Relaxed structures from a DFT study of these cases:
- Cu in place of one Si atom in the top plane of the Co/Si-terminated CoSi(100) surface
- Cu in place of one Si atom 0.6 Å below the Co/Si-terminated CoSi(100) surface
- Cu in place of one Si atom 3.0 Å below the Co/Si-terminated CoSi(100) surface
- Cu in place of one Si atom 4.4 Å below the Co/Si-terminated CoSi(100) surface

They can include metastable forms, forms that only their symmetry keeps from distorting, and reference structures, such as a clean host or a free molecule. Many lattices were held, and may come from another functional. Learned potentials proposed many of the starting structures, and made any amorphous part.

A slab (40 Co, 1 Cu and 39 Si atoms), relaxed in rev-vdW-DF2 with the first 24 atoms held:
80
Lattice="8.833 0 0 0 8.833 0 0 0 23.3" pbc="T T F"
Co 3.776 1.568 5.5
Co 8.193 1.568 5.5
Co 3.776 5.985 5.5
Co 8.193 5.985 5.5
Si 2.903 3.722 5.555
Si 7.319 3.722 5.555
Si 2.903 8.139 5.555
Si 7.319 8.139 5.555
Si 1.514 1.514 6.374
Si 5.93 1.514 6.374
Co 0.64 3.776 6.428
Co 5.056 3.776 6.428
Si 1.514 5.93 6.374
Si 5.93 5.93 6.374
Co 0.64 8.193 6.428
Co 5.056 8.193 6.428
Co 2.848 2.848 7.708
Co 7.265 2.848 7.708
Co 2.848 7.265 7.708
Co 7.265 7.265 7.708
Si 3.722 0.695 7.763
Si 8.139 0.695 7.763
Si 3.722 5.111 7.763
Si 8.139 5.111 7.763
Co 1.577 0.632 8.634
Co 5.994 0.632 8.631
Si 0.689 2.893 8.569
Si 5.104 2.894 8.565
Co 1.575 5.044 8.633
Co 5.994 5.047 8.632
Si 0.687 7.308 8.565
Si 5.104 7.308 8.564
Co 3.78 1.557 9.919
Co 8.196 1.558 9.92
Co 3.778 5.969 9.919
Co 8.196 5.969 9.92
Si 2.899 3.708 9.981
Si 7.326 3.71 9.976
Si 2.902 8.123 9.97
Si 7.319 8.126 9.972
Si 1.513 1.505 10.791
Si 5.932 1.503 10.784
Co 5.058 3.765 10.83
Si 1.511 5.909 10.788
Si 5.928 5.919 10.784
Co 0.637 8.171 10.826
Co 5.057 8.176 10.828
Co 0.641 3.752 10.857
Co 2.838 2.839 12.135
Co 7.251 2.84 12.124
Co 2.833 7.248 12.114
Co 7.246 7.25 12.119
Si 3.719 0.671 12.185
Si 8.15 0.684 12.194
Si 3.719 5.089 12.203
Si 8.14 5.081 12.195
Co 1.566 0.627 12.972
Co 6.005 0.63 12.994
Si 5.119 2.914 12.99
Co 1.573 5.068 13.019
Co 5.984 5.072 13.011
Si 0.681 7.311 12.986
Si 5.088 7.314 12.998
Si 0.727 2.863 13.088
Co 3.828 1.586 14.269
Co 8.104 1.552 14.31
Co 3.691 5.999 14.322
Co 8.111 5.985 14.3
Si 7.309 3.732 14.532
Si 7.278 8.146 14.545
Si 2.864 8.231 14.541
Si 2.873 3.692 14.571
Co 5.096 3.807 15.117
Co 0.642 3.898 15.13
Si 1.457 6.05 15.146
Co 0.628 8.179 15.072
Co 5.071 8.213 15.103
Si 5.925 1.593 15.151
Si 5.862 6.018 15.156
Cu 1.563 1.631 15.257

A slab (40 Co, 1 Cu and 39 Si atoms), relaxed in rev-vdW-DF2 with the first 24 atoms held:
80
Lattice="8.833 0 0 0 8.833 0 0 0 23.3" pbc="T T F"
Co 3.776 1.568 5.5
Co 8.193 1.568 5.5
Co 3.776 5.985 5.5
Co 8.193 5.985 5.5
Si 2.903 3.722 5.555
Si 7.319 3.722 5.555
Si 2.903 8.139 5.555
Si 7.319 8.139 5.555
Si 1.514 1.514 6.374
Si 5.93 1.514 6.374
Co 0.64 3.776 6.428
Co 5.056 3.776 6.428
Si 1.514 5.93 6.374
Si 5.93 5.93 6.374
Co 0.64 8.193 6.428
Co 5.056 8.193 6.428
Co 2.848 2.848 7.708
Co 7.265 2.848 7.708
Co 2.848 7.265 7.708
Co 7.265 7.265 7.708
Si 3.722 0.695 7.763
Si 8.139 0.695 7.763
Si 3.722 5.111 7.763
Si 8.139 5.111 7.763
Co 1.577 0.632 8.63
Co 5.994 0.632 8.635
Si 0.687 2.894 8.566
Si 5.107 2.895 8.567
Co 1.576 5.049 8.632
Co 5.993 5.045 8.636
Si 0.688 7.309 8.564
Si 5.106 7.308 8.565
Co 3.79 1.554 9.915
Co 8.191 1.558 9.921
Co 3.784 5.966 9.922
Co 8.193 5.97 9.918
Si 2.909 3.712 9.97
Si 7.316 3.708 9.986
Si 2.907 8.125 9.967
Si 7.32 8.126 9.971
Si 1.512 1.501 10.78
Si 5.931 1.506 10.798
Co 0.641 3.754 10.834
Si 1.512 5.92 10.783
Si 5.929 5.914 10.795
Co 0.643 8.179 10.826
Co 5.06 8.176 10.829
Co 5.058 3.759 10.851
Co 2.842 2.819 12.088
Co 7.242 2.839 12.147
Co 2.843 7.259 12.107
Co 7.261 7.259 12.116
Si 3.737 0.673 12.19
Si 8.148 0.682 12.186
Si 3.711 5.072 12.222
Si 8.141 5.094 12.187
Co 1.588 0.644 13.003
Co 6.006 0.64 13.02
Si 0.733 2.916 13.024
Co 1.548 5.09 12.978
Co 6 5.055 13.025
Si 0.699 7.318 12.992
Si 5.125 7.313 12.992
Si 5.063 2.909 13.062
Co 3.761 1.454 14.326
Co 8.17 1.544 14.3
Co 3.764 6.036 14.292
Co 8.164 5.999 14.303
Cu 2.933 3.718 14.541
Si 7.336 3.725 14.523
Si 2.91 8.132 14.534
Si 7.337 8.15 14.54
Si 1.53 1.64 15.133
Co 0.609 3.795 15.118
Si 1.525 5.968 15.12
Co 0.712 8.212 15.103
Co 5.129 8.196 15.116
Si 5.921 1.564 15.174
Co 5.227 3.784 15.182
Si 5.923 6.019 15.166

A slab (40 Co, 1 Cu and 39 Si atoms), relaxed in rev-vdW-DF2 with the first 24 atoms held:
80
Lattice="8.833 0 0 0 8.833 0 0 0 23.3" pbc="T T F"
Co 3.776 1.568 5.5
Co 8.193 1.568 5.5
Co 3.776 5.985 5.5
Co 8.193 5.985 5.5
Si 2.903 3.722 5.555
Si 7.319 3.722 5.555
Si 2.903 8.139 5.555
Si 7.319 8.139 5.555
Si 1.514 1.514 6.374
Si 5.93 1.514 6.374
Co 0.64 3.776 6.428
Co 5.056 3.776 6.428
Si 1.514 5.93 6.374
Si 5.93 5.93 6.374
Co 0.64 8.193 6.428
Co 5.056 8.193 6.428
Co 2.848 2.848 7.708
Co 7.265 2.848 7.708
Co 2.848 7.265 7.708
Co 7.265 7.265 7.708
Si 3.722 0.695 7.763
Si 8.139 0.695 7.763
Si 3.722 5.111 7.763
Si 8.139 5.111 7.763
Co 1.583 0.629 8.645
Co 6.001 0.639 8.629
Si 0.691 2.889 8.578
Si 5.115 2.899 8.562
Co 1.574 5.047 8.626
Co 5.994 5.043 8.629
Si 0.695 7.316 8.574
Si 5.106 7.307 8.563
Co 3.783 1.588 9.852
Co 8.21 1.558 9.932
Co 3.764 5.969 9.911
Co 8.185 5.97 9.914
Si 2.886 3.709 9.99
Si 7.302 3.693 9.98
Si 7.323 8.128 9.973
Si 2.932 8.166 10.035
Si 1.574 1.49 10.839
Si 5.865 1.471 10.825
Co 0.619 3.772 10.842
Co 5.043 3.76 10.836
Si 1.492 5.916 10.772
Si 5.92 5.915 10.781
Co 5.113 8.125 10.77
Co 0.636 8.181 10.836
Co 7.211 2.84 12.13
Co 2.783 7.19 12.116
Co 7.234 7.252 12.133
Cu 3.716 0.681 12.199
Si 8.138 0.695 12.189
Co 2.777 2.941 12.175
Si 3.704 5.09 12.197
Si 8.104 5.095 12.19
Si 5.02 2.834 12.989
Si 0.643 2.918 13.018
Co 1.528 5.083 13.035
Co 5.954 5.061 13.012
Si 0.661 7.337 13.007
Si 5.046 7.389 12.958
Co 6.066 0.648 13.053
Co 1.456 0.697 13.057
Co 8.096 1.604 14.347
Co 3.688 6.019 14.296
Co 8.11 6 14.305
Co 3.654 1.629 14.444
Si 2.882 8.223 14.404
Si 7.258 3.761 14.54
Si 7.289 8.156 14.547
Si 2.838 3.78 14.568
Co 0.616 3.833 15.132
Co 5.047 3.83 15.1
Si 5.849 6.043 15.127
Co 0.65 8.225 15.136
Co 5.058 8.239 15.1
Si 1.415 1.636 15.193
Si 5.839 1.633 15.163
Si 1.447 6.041 15.168

A slab (40 Co, 1 Cu and 39 Si atoms), relaxed in rev-vdW-DF2 with the first 24 atoms held:
80
Lattice="8.833 0 0 0 8.833 0 0 0 23.3" pbc="T T F"
Co 3.776 1.568 5.5
Co 8.193 1.568 5.5
Co 3.776 5.985 5.5
Co 8.193 5.985 5.5
Si 2.903 3.722 5.555
Si 7.319 3.722 5.555
Si 2.903 8.139 5.555
Si 7.319 8.139 5.555
Si 1.514 1.514 6.374
Si 5.93 1.514 6.374
Co 0.64 3.776 6.428
Co 5.056 3.776 6.428
Si 1.514 5.93 6.374
Si 5.93 5.93 6.374
Co 0.64 8.193 6.428
Co 5.056 8.193 6.428
Co 2.848 2.848 7.708
Co 7.265 2.848 7.708
Co 2.848 7.265 7.708
Co 7.265 7.265 7.708
Si 3.722 0.695 7.763
Si 8.139 0.695 7.763
Si 3.722 5.111 7.763
Si 8.139 5.111 7.763
Co 5.983 0.608 8.537
Co 1.577 0.619 8.614
Si 0.7 2.919 8.562
Si 5.13 2.853 8.633
Co 6.003 5.038 8.639
Co 1.574 5.067 8.634
Si 0.677 7.322 8.572
Si 5.11 7.31 8.569
Co 3.682 1.561 9.891
Co 8.282 1.588 9.889
Co 3.763 5.986 9.905
Co 8.182 6.01 9.92
Si 2.906 3.727 9.974
Si 7.289 3.666 10.018
Si 2.901 8.14 9.982
Si 7.272 8.216 10.008
Si 1.531 1.521 10.792
Cu 5.948 1.532 10.782
Co 0.649 3.796 10.833
Si 1.505 5.949 10.788
Si 5.944 5.946 10.785
Co 5.035 8.099 10.831
Co 0.63 8.206 10.845
Co 5.034 3.857 10.859
Si 3.814 0.725 12.135
Co 2.857 2.868 12.133
Co 2.844 7.268 12.13
Co 7.27 7.281 12.144
Si 8.109 0.741 12.165
Co 7.34 2.929 12.207
Si 3.734 5.123 12.212
Si 8.163 5.132 12.202
Co 1.624 0.674 13.004
Si 0.72 2.928 13.01
Si 5.17 2.883 12.953
Co 1.592 5.101 13.029
Co 6.011 5.098 13.036
Si 5.12 7.336 13.013
Si 0.7 7.36 13.008
Co 6.032 0.634 13.108
Co 3.765 1.587 14.291
Co 8.18 1.585 14.331
Co 3.747 6.003 14.329
Co 8.168 6.016 14.33
Si 2.928 3.75 14.514
Si 7.348 3.761 14.533
Si 2.922 8.181 14.518
Si 7.34 8.178 14.571
Co 0.718 3.824 15.128
Co 5.12 3.803 15.099
Co 0.712 8.244 15.122
Co 5.106 8.221 15.144
Si 1.514 1.619 15.156
Si 5.914 1.62 15.193
Si 1.498 6.045 15.172
Si 5.909 6.026 15.18
